Relaxed point defects in K2Be3S4 (P-4m2)

Each is one defect in a periodic cell, named by the atoms that it adds and removes. Nearby atoms may have rearranged, and its site needn't be the most stable one. Unless it was free, the lattice is the bulk crystal's, which may come from another functional.

P in place of one S atom (Be24K16PS31, charge +1), relaxed in r2SCAN+rVV10:
72
Lattice="7.3746 7.3746 0 -7.3746 7.3746 0 0 0 11.8115" pbc="T T T"
Be -3.648 3.689 0.013
Be 0.029 3.876 0.014
Be 3.709 7.414 0.045
S -3.67 5.517 1.144
S 3.677 5.546 1.133
S -0.078 5.69 1.101
S -3.592 9.168 1.083
S 0.007 9.24 1.142
S 3.733 9.25 1.179
S -0.001 12.827 1.16
P 0.173 2.388 1.571
Be 1.76 5.698 2.081
Be -5.378 8.842 2.072
Be 5.505 5.544 2.274
Be -1.894 5.575 2.334
Be -1.816 9.192 2.271
Be 1.855 9.252 2.257
Be 1.879 12.822 2.279
Be -1.853 1.961 2.399
S 1.498 3.526 2.979
S -5.537 7.268 3.419
S 1.806 7.391 3.407
S -1.906 11.049 3.444
S -1.88 7.395 3.517
S 5.497 7.354 3.486
S 1.836 11.042 3.475
S -1.936 3.76 3.623
K 3.509 5.407 4.638
K -3.842 9.271 4.708
K -0.003 1.783 4.822
K 0.039 5.535 4.818
K -0.025 9.235 4.831
K -0.032 12.865 4.83
K -3.745 5.556 4.937
K 3.649 9.189 4.866
K -1.818 3.707 7.026
K -5.525 7.373 7.039
K -1.843 7.407 7.013
K 1.874 7.411 7.028
K 5.557 7.381 6.998
K -1.841 11.076 7.01
K 1.866 11.061 7.027
K 1.853 3.716 7.082
S 0.019 1.854 8.38
S -3.672 5.537 8.393
S 0.025 5.563 8.368
S 3.713 5.565 8.381
S -3.699 9.238 8.379
S 0.014 9.243 8.373
S 3.729 9.234 8.408
S 0.014 12.907 8.391
Be -1.841 9.24 9.543
Be -1.796 1.882 9.573
Be 1.831 1.878 9.575
Be -5.5 5.503 9.555
Be -1.814 5.539 9.556
Be 1.87 5.577 9.571
Be 1.87 9.24 9.569
Be -1.831 12.902 9.552
S -1.831 7.394 10.637
S -1.801 3.707 10.699
S 1.858 3.737 10.679
S -5.518 7.376 10.705
S 1.872 7.415 10.701
S 5.583 7.41 10.738
S -1.84 11.073 10.681
S 1.866 11.064 10.703
Be 0.04 14.329 11.594
Be 3.69 3.695 11.799
Be -3.622 7.33 11.796
Be -0.013 7.465 11.78
Be 0.001 11.022 11.805
